Relaxed structures from a DFT study of interstitial Li at the 90° Shockley partial in Ge (Fd-3m)

They can include metastable forms and reference structures, such as a clean host or a free molecule. Learned potentials proposed many of the starting structures, and made any amorphous part.

The defect in the dipole's cell (Ge576Li, charge +3), relaxed in r2SCAN:
577
Lattice="19.6782 -19.7375 0.0104 21.9969 19.7375 -0.0297 0 0 16.0607" pbc="T T T"
Ge 20.506 -16.853 0.018
Ge 22.79 -16.018 0.015
Ge 15.733 -13.559 0.014
Ge 22.692 -13.556 0.01
Ge 18.052 -12.735 0.014
Ge 24.973 -12.694 0.007
Ge 11.008 -10.293 0.017
Ge 18.017 -10.266 0.01
Ge 24.944 -10.248 0.003
Ge 20.338 -9.451 0.007
Ge 20.369 -6.985 0.008
Ge 27.265 -6.993 -0.006
Ge 15.728 -6.16 0.003
Ge 22.693 -6.165 0.002
Ge 29.573 -6.195 0.014
Ge 8.617 -6.144 0.01
Ge 8.533 -3.667 0
Ge 15.831 -3.689 0.004
Ge 22.8 -3.699 0.005
Ge 29.605 -3.748 0.024
Ge 3.837 -2.879 0.022
Ge 18.202 -2.88 0.002
Ge 25.131 -2.879 -0.006
Ge 18.519 -0.425 0.011
Ge 1.137 0.415 0.036
Ge 20.851 0.416 -0.01
Ge 35.528 2.821 0.01
Ge 7.674 2.918 -0.003
Ge 21.152 2.872 0.002
Ge 14.36 3.019 0.017
Ge 30.609 3.593 0.046
Ge 23.497 3.702 -0.001
Ge 37.83 3.711 -0.001
Ge 16.662 3.763 0.003
Ge 30.651 6.095 0.011
Ge 16.724 6.201 0.007
Ge 23.613 6.166 -0.001
Ge 32.998 6.939 -0.009
Ge 19.029 7.004 -0.002
Ge 25.952 6.976 0
Ge 25.987 9.447 -0.002
Ge 12.158 9.457 -0.014
Ge 19.052 9.456 0.002
Ge 14.46 10.252 0.022
Ge 21.356 10.278 -0.006
Ge 28.319 10.261 0.009
Ge 21.322 12.739 -0.007
Ge 28.295 12.74 -0.004
Ge 16.722 13.503 -0.017
Ge 23.628 13.561 -0.01
Ge 23.529 16.025 -0.011
Ge 18.898 16.829 -0.014
Ge 31.918 -2.994 0.147
Ge 3.5 -0.413 0.085
Ge 7.953 0.448 0.075
Ge 14.433 12.686 0.054
Ge 13.927 0.641 0.276
Ge 32.491 -0.663 0.705
Ge 11.606 0.647 1.306
Ge 34.805 -0.637 1.729
Ge 11.044 3 1.843
Ge 12.199 -6.084 1.944
Ge 12.235 -3.579 1.877
Ge 24.335 0.407 1.936
Ge 8.717 7.066 1.939
Ge 17.046 -16.853 2.024
Ge 19.342 -16.015 2.025
Ge 19.23 -13.554 2.018
Ge 26.123 -13.525 2
Ge 14.503 -12.792 2.019
Ge 21.535 -12.732 2.015
Ge 14.499 -10.295 2.011
Ge 21.497 -10.271 2.011
Ge 28.374 -10.248 1.982
Ge 16.837 -9.463 2.019
Ge 30.69 -9.496 2.001
Ge 9.839 -9.435 2.026
Ge 23.801 -9.44 2.011
Ge 30.68 -7.077 2.007
Ge 16.871 -6.982 2.022
Ge 23.829 -6.985 2.01
Ge 9.846 -6.926 2.013
Ge 19.214 -6.171 2.016
Ge 26.139 -6.171 2.002
Ge 5.039 -3.689 2.036
Ge 19.324 -3.7 2.022
Ge 26.231 -3.715 2.004
Ge 35.223 -3.027 2.008
Ge 21.671 -2.876 2.008
Ge 28.544 -2.914 2.04
Ge 7.362 -2.828 2.045
Ge 14.677 -2.817 1.989
Ge 28.803 -0.452 1.957
Ge 21.964 -0.418 1.99
Ge 17.489 0.422 2.041
Ge 39.371 0.419 1.989
Ge 4.265 2.888 2.017
Ge 17.719 2.881 2.017
Ge 24.657 2.862 1.993
Ge 34.172 3.537 2.001
Ge 27.049 3.649 1.988
Ge 20.039 3.703 2.01
Ge 6.513 3.768 1.982
Ge 13.274 3.896 1.998
Ge 27.13 6.131 1.996
Ge 34.16 6.058 1.993
Ge 20.149 6.164 2.008
Ge 13.3 6.302 2.012
Ge 29.49 6.925 2.035
Ge 15.611 7.032 2.014
Ge 22.468 6.992 2.005
Ge 29.51 9.429 2.014
Ge 15.613 9.462 2.025
Ge 22.505 9.458 2.006
Ge 17.907 10.277 2.008
Ge 24.826 10.278 2.003
Ge 17.868 12.725 2.006
Ge 24.802 12.748 2.002
Ge 20.158 13.551 2.001
Ge 27.122 13.578 2.004
Ge 20.055 16.006 1.993
Ge 22.337 16.844 1.993
Ge 22.019 19.309 2.002
Ge 32.971 -6.287 2.099
Ge 15.177 -0.385 2.088
Ge 4.674 0.434 2.09
Ge 31.716 2.763 2.109
Ge 32.955 -3.864 2.158
Ge 7.087 -0.357 2.199
Ge 31.093 0.359 2.412
Ge 11.742 -0.358 3.608
Ge 35.767 0.356 3.83
Ge 11.132 -2.767 3.911
Ge 38.178 -0.44 3.937
Ge 27.66 0.382 3.935
Ge 9.891 3.853 3.864
Ge 9.872 6.277 3.924
Ge 20.511 -16.849 4.032
Ge 22.794 -16.012 4.033
Ge 15.725 -13.58 4.02
Ge 22.686 -13.557 4.023
Ge 18.045 -12.749 4.022
Ge 24.977 -12.73 4.017
Ge 11.006 -10.301 4.028
Ge 18.017 -10.28 4.021
Ge 24.934 -10.282 4.015
Ge 20.338 -9.46 4.018
Ge 27.229 -9.468 3.997
Ge 13.333 -9.428 4.009
Ge 20.371 -6.995 4.018
Ge 27.23 -7.038 4.008
Ge 13.35 -6.924 3.986
Ge 29.541 -6.309 4.01
Ge 22.69 -6.168 4.015
Ge 8.686 -6.057 4.032
Ge 15.71 -6.131 4.027
Ge 29.567 -3.903 4.023
Ge 36.336 -3.775 4.042
Ge 22.797 -3.707 4.013
Ge 15.786 -3.649 4.036
Ge 8.674 -3.535 4.025
Ge 3.807 -2.889 4.033
Ge 18.179 -2.865 4.029
Ge 25.118 -2.885 4.006
Ge 3.477 -0.423 4.038
Ge 25.347 -0.426 3.982
Ge 1.151 0.423 4.013
Ge 20.869 0.414 4.033
Ge 28.161 2.813 4.032
Ge 35.489 2.826 3.979
Ge 14.294 2.907 3.983
Ge 21.166 2.872 4.014
Ge 7.623 3.018 4.016
Ge 16.606 3.709 4.018
Ge 23.513 3.698 4
Ge 37.811 3.688 3.989
Ge 16.701 6.165 4.021
Ge 23.625 6.168 4.006
Ge 32.996 6.928 4.009
Ge 19.01 6.982 4.013
Ge 25.968 6.981 4
Ge 12.162 7.07 4.016
Ge 19.041 9.437 4.013
Ge 12.152 9.489 4.021
Ge 26.006 9.462 4.004
Ge 14.467 10.241 4.041
Ge 21.345 10.267 4.012
Ge 28.343 10.295 4.012
Ge 21.311 12.729 4.009
Ge 28.343 12.792 4.006
Ge 16.722 13.518 4.025
Ge 23.616 13.551 4.006
Ge 23.507 16.012 4.001
Ge 18.904 16.844 3.999
Ge 18.499 -0.409 4.088
Ge 14.034 0.445 4.066
Ge 30.602 3.58 4.137
Ge 30.644 6.085 4.075
Ge 14.449 12.664 4.074
Ge 31.797 -3.007 4.175
Ge 8.05 0.629 4.301
Ge 31.234 -0.656 4.711
Ge 10.361 0.637 5.342
Ge 28.913 -0.649 5.742
Ge 39.353 0.41 5.942
Ge 10.924 2.979 5.873
Ge 17.016 -16.863 6.031
Ge 19.321 -16.028 6.036
Ge 19.219 -13.565 6.034
Ge 26.121 -13.509 6.039
Ge 14.551 -12.738 6.026
Ge 21.525 -12.744 6.032
Ge 14.524 -10.26 6.013
Ge 21.486 -10.282 6.029
Ge 28.382 -10.258 6.001
Ge 23.79 -9.46 6.021
Ge 30.684 -9.464 6.036
Ge 9.838 -9.444 6.037
Ge 16.856 -9.447 6.025
Ge 16.886 -6.976 6.023
Ge 23.81 -7.009 6.024
Ge 30.677 -7.042 6.042
Ge 9.846 -6.938 6.036
Ge 19.226 -6.169 6.024
Ge 26.116 -6.207 6.015
Ge 12.192 -6.091 6.01
Ge 26.176 -3.769 6.018
Ge 5.022 -3.709 6.029
Ge 19.338 -3.704 6.025
Ge 12.222 -3.589 5.986
Ge 28.478 -3.025 6.003
Ge 21.683 -2.876 6.021
Ge 35.17 -2.924 6.024
Ge 7.325 -2.822 6.021
Ge 34.894 -0.456 5.95
Ge 21.982 -0.42 6.033
Ge 24.314 0.422 6.01
Ge 4.27 2.901 6.029
Ge 17.706 2.873 6.029
Ge 24.634 2.876 6.02
Ge 13.234 3.741 5.999
Ge 20.036 3.695 6.018
Ge 27.004 3.688 6.014
Ge 34.314 3.672 6.019
Ge 6.524 3.791 6.044
Ge 34.229 6.147 6.011
Ge 13.268 6.187 6.008
Ge 20.147 6.161 6.021
Ge 27.111 6.159 6.019
Ge 8.732 7.045 5.958
Ge 15.576 6.987 6.029
Ge 22.47 6.982 6.014
Ge 29.463 6.966 6.047
Ge 15.596 9.429 6.045
Ge 22.505 9.448 6.017
Ge 29.5 9.455 6.029
Ge 17.898 10.245 6.021
Ge 24.826 10.265 6.014
Ge 17.872 12.691 6.018
Ge 24.796 12.735 6.011
Ge 20.154 13.552 6.014
Ge 27.115 13.56 6.012
Ge 20.06 16.014 6.009
Ge 22.345 16.849 6.009
Ge 22.039 19.319 5.984
Ge 32.977 -6.269 6.085
Ge 32.952 -3.846 6.135
Ge 14.632 -2.816 6.068
Ge 6.806 -0.384 6.131
Ge 4.504 0.431 6.069
Ge 17.317 0.427 6.096
Ge 31.994 2.8 6.117
Ge 14.893 -0.348 6.205
Ge 32.616 0.39 6.416
Ge 10.23 -0.391 7.621
Ge 27.936 0.345 7.837
Ge 10.856 -2.803 7.918
Ge 36.041 0.385 7.922
Ge 9.892 3.84 7.913
Ge 20.505 -16.853 8.043
Ge 22.79 -16.018 8.045
Ge 15.732 -13.56 8.039
Ge 22.692 -13.556 8.039
Ge 18.051 -12.736 8.043
Ge 24.973 -12.694 8.037
Ge 11.008 -10.293 8.048
Ge 18.016 -10.266 8.039
Ge 24.943 -10.248 8.033
Ge 13.343 -9.453 8.023
Ge 20.338 -9.451 8.036
Ge 27.247 -9.434 8.008
Ge 13.376 -6.965 8.001
Ge 20.368 -6.985 8.038
Ge 27.264 -6.993 8.023
Ge 15.728 -6.16 8.032
Ge 22.692 -6.165 8.032
Ge 29.573 -6.195 8.044
Ge 8.617 -6.144 8.04
Ge 36.321 -3.791 8.01
Ge 8.533 -3.667 8.03
Ge 15.831 -3.689 8.035
Ge 22.799 -3.7 8.034
Ge 18.202 -2.88 8.032
Ge 25.13 -2.88 8.022
Ge 18.519 -0.426 8.041
Ge 25.512 -0.434 7.955
Ge 38.342 -0.439 7.982
Ge 20.852 0.416 8.018
Ge 28.199 2.812 7.982
Ge 35.525 2.821 8.026
Ge 7.674 2.918 8.027
Ge 21.153 2.871 8.031
Ge 14.36 3.019 8.048
Ge 30.607 3.596 8.027
Ge 23.498 3.702 8.027
Ge 37.827 3.712 8.021
Ge 16.662 3.763 8.034
Ge 30.648 6.1 8.04
Ge 16.724 6.201 8.038
Ge 23.613 6.166 8.029
Ge 9.864 6.263 7.967
Ge 32.997 6.938 8.015
Ge 12.165 7.035 8.01
Ge 19.029 7.004 8.029
Ge 25.952 6.976 8.028
Ge 25.987 9.447 8.028
Ge 12.158 9.457 8.016
Ge 19.052 9.456 8.032
Ge 21.356 10.278 8.024
Ge 28.319 10.261 8.039
Ge 21.322 12.739 8.021
Ge 28.295 12.74 8.027
Ge 16.721 13.507 8.016
Ge 23.628 13.561 8.02
Ge 23.529 16.025 8.017
Ge 18.898 16.83 8.014
Ge 29.605 -3.748 8.05
Ge 3.837 -2.879 8.052
Ge 3.499 -0.413 8.113
Ge 1.136 0.415 8.059
Ge 7.953 0.449 8.104
Ge 14.46 10.252 8.052
Ge 14.433 12.687 8.084
Ge 31.917 -2.989 8.176
Ge 13.926 0.641 8.306
Ge 32.471 -0.641 8.693
Ge 11.606 0.648 9.337
Ge 34.793 -0.627 9.753
Ge 12.235 -3.579 9.907
Ge 11.043 3 9.874
Ge 17.053 -16.851 10.041
Ge 19.232 -13.553 10.047
Ge 26.123 -13.525 10.03
Ge 14.505 -12.793 10.046
Ge 21.536 -12.732 10.045
Ge 14.497 -10.295 10.04
Ge 21.497 -10.271 10.041
Ge 28.374 -10.248 10.013
Ge 16.836 -9.464 10.049
Ge 30.69 -9.496 10.032
Ge 23.801 -9.441 10.041
Ge 30.68 -7.076 10.037
Ge 23.827 -6.986 10.04
Ge 9.846 -6.925 10.043
Ge 19.214 -6.172 10.046
Ge 26.138 -6.174 10.032
Ge 12.199 -6.083 9.974
Ge 26.225 -3.719 10.034
Ge 35.218 -3.019 10.041
Ge 21.67 -2.877 10.038
Ge 14.677 -2.817 10.019
Ge 28.753 -0.463 9.988
Ge 21.962 -0.419 10.02
Ge 24.332 0.406 9.963
Ge 39.383 0.422 10.002
Ge 4.266 2.888 10.046
Ge 17.719 2.88 10.047
Ge 24.655 2.861 10.023
Ge 34.182 3.544 10.022
Ge 20.039 3.703 10.04
Ge 27.048 3.65 10.015
Ge 6.513 3.768 10.012
Ge 13.274 3.896 10.028
Ge 27.128 6.132 10.025
Ge 34.155 6.068 10.027
Ge 20.149 6.164 10.038
Ge 13.3 6.302 10.042
Ge 15.611 7.033 10.045
Ge 22.468 6.992 10.034
Ge 8.717 7.066 9.969
Ge 29.51 9.43 10.044
Ge 22.505 9.457 10.035
Ge 17.907 10.278 10.039
Ge 24.826 10.278 10.032
Ge 17.868 12.726 10.036
Ge 24.802 12.747 10.031
Ge 20.16 13.549 10.03
Ge 27.122 13.579 10.034
Ge 20.058 16.003 10.017
Ge 22.34 16.843 10.022
Ge 22.028 19.309 10.031
Ge 19.348 -16.013 10.053
Ge 9.839 -9.434 10.055
Ge 16.87 -6.982 10.052
Ge 32.97 -6.285 10.129
Ge 5.039 -3.689 10.066
Ge 19.323 -3.701 10.052
Ge 28.539 -2.927 10.069
Ge 7.362 -2.828 10.075
Ge 15.177 -0.385 10.118
Ge 4.675 0.434 10.119
Ge 17.489 0.421 10.07
Ge 31.675 2.789 10.116
Ge 29.488 6.925 10.065
Ge 15.613 9.462 10.056
Ge 32.952 -3.859 10.184
Ge 7.087 -0.356 10.229
Ge 31.045 0.347 10.403
Ge 11.742 -0.358 11.638
Li 33.255 1.14 11.825
Ge 11.132 -2.766 11.942
Ge 35.843 0.347 11.87
Ge 9.891 3.853 11.895
Ge 24.977 -12.73 12.047
Ge 24.934 -10.282 12.045
Ge 20.339 -9.46 12.048
Ge 27.229 -9.469 12.028
Ge 13.333 -9.428 12.04
Ge 20.37 -6.995 12.049
Ge 27.228 -7.039 12.039
Ge 13.35 -6.923 12.017
Ge 29.54 -6.312 12.041
Ge 22.69 -6.169 12.045
Ge 22.795 -3.708 12.043
Ge 25.116 -2.887 12.037
Ge 38.241 -0.453 11.97
Ge 25.333 -0.428 12.014
Ge 1.155 0.424 12.043
Ge 27.642 0.388 11.972
Ge 14.294 2.907 12.013
Ge 21.165 2.872 12.044
Ge 35.527 2.851 12.015
Ge 7.623 3.018 12.046
Ge 16.606 3.709 12.048
Ge 23.512 3.698 12.031
Ge 37.851 3.699 12.019
Ge 23.624 6.168 12.037
Ge 9.872 6.277 11.954
Ge 32.995 6.932 12.044
Ge 19.011 6.981 12.043
Ge 25.967 6.982 12.031
Ge 12.162 7.07 12.046
Ge 19.041 9.436 12.042
Ge 26.006 9.462 12.035
Ge 21.345 10.267 12.042
Ge 28.343 10.295 12.043
Ge 21.313 12.728 12.039
Ge 28.343 12.793 12.036
Ge 23.617 13.55 12.036
Ge 23.509 16.011 12.03
Ge 18.91 16.826 12.029
Ge 20.514 -16.849 12.062
Ge 22.796 -16.011 12.063
Ge 15.727 -13.57 12.051
Ge 22.687 -13.556 12.054
Ge 18.051 -12.747 12.053
Ge 11.005 -10.297 12.059
Ge 18.017 -10.278 12.051
Ge 8.686 -6.056 12.062
Ge 15.71 -6.132 12.057
Ge 29.563 -3.906 12.056
Ge 36.333 -3.771 12.072
Ge 15.786 -3.649 12.066
Ge 8.674 -3.535 12.055
Ge 3.809 -2.889 12.063
Ge 18.179 -2.865 12.06
Ge 3.481 -0.423 12.068
Ge 18.498 -0.41 12.118
Ge 14.034 0.445 12.096
Ge 20.869 0.414 12.063
Ge 28.15 2.817 12.065
Ge 30.643 6.09 12.108
Ge 16.701 6.165 12.051
Ge 12.152 9.49 12.051
Ge 14.467 10.243 12.071
Ge 14.449 12.667 12.104
Ge 16.722 13.52 12.054
Ge 31.796 -3.015 12.204
Ge 30.593 3.583 12.175
Ge 8.05 0.629 12.331
Ge 31.204 -0.673 12.75
Ge 10.361 0.637 13.373
Ge 28.885 -0.645 13.781
Ge 10.924 2.979 13.903
Ge 14.523 -10.26 14.045
Ge 28.382 -10.258 14.031
Ge 26.116 -6.208 14.046
Ge 12.192 -6.091 14.041
Ge 26.174 -3.77 14.05
Ge 12.221 -3.589 14.016
Ge 28.478 -3.028 14.037
Ge 34.898 -0.454 13.985
Ge 24.31 0.423 14.045
Ge 39.369 0.413 13.989
Ge 13.234 3.741 14.029
Ge 20.036 3.695 14.048
Ge 13.268 6.187 14.039
Ge 34.229 6.151 14.044
Ge 8.733 7.045 13.989
Ge 22.47 6.982 14.045
Ge 22.505 9.448 14.047
Ge 24.826 10.265 14.044
Ge 17.872 12.69 14.047
Ge 24.796 12.734 14.041
Ge 20.155 13.549 14.046
Ge 27.115 13.56 14.043
Ge 20.064 16.01 14.045
Ge 22.348 16.847 14.04
Ge 22.051 19.317 14.017
Ge 17.025 -16.862 14.074
Ge 19.329 -16.026 14.068
Ge 19.221 -13.563 14.066
Ge 26.121 -13.509 14.07
Ge 14.553 -12.739 14.06
Ge 21.527 -12.743 14.063
Ge 21.487 -10.282 14.06
Ge 23.791 -9.46 14.052
Ge 30.684 -9.464 14.067
Ge 9.837 -9.442 14.069
Ge 16.856 -9.447 14.056
Ge 16.886 -6.976 14.054
Ge 23.81 -7.009 14.055
Ge 30.677 -7.042 14.073
Ge 9.845 -6.937 14.066
Ge 32.977 -6.27 14.116
Ge 19.226 -6.169 14.055
Ge 5.022 -3.71 14.06
Ge 19.337 -3.704 14.055
Ge 21.683 -2.876 14.052
Ge 35.17 -2.926 14.056
Ge 7.325 -2.822 14.052
Ge 14.632 -2.816 14.098
Ge 21.979 -0.42 14.065
Ge 4.505 0.431 14.101
Ge 17.317 0.427 14.127
Ge 4.271 2.901 14.06
Ge 17.706 2.873 14.059
Ge 24.63 2.877 14.052
Ge 26.999 3.691 14.051
Ge 34.32 3.672 14.064
Ge 6.524 3.791 14.075
Ge 20.147 6.161 14.051
Ge 27.11 6.16 14.051
Ge 15.576 6.987 14.059
Ge 29.462 6.965 14.083
Ge 15.596 9.429 14.075
Ge 29.499 9.454 14.059
Ge 17.899 10.244 14.05
Ge 32.952 -3.846 14.167
Ge 6.807 -0.384 14.162
Ge 14.893 -0.348 14.235
Ge 31.985 2.812 14.173
Ge 32.592 0.377 14.485
Ge 10.23 -0.391 15.652
Ge 10.856 -2.803 15.948
Ge 27.935 0.348 15.887
Ge 9.892 3.84 15.944
Ge 27.247 -9.434 16.039
Ge 13.376 -6.965 16.032
Ge 36.323 -3.797 16.04
Ge 25.512 -0.432 15.988
Ge 38.344 -0.44 16.02
Ge 36.043 0.385 15.96
Ge 28.2 2.814 16.015
Ge 9.865 6.262 15.998
Ge 12.165 7.035 16.041
Ge 13.343 -9.454 16.055
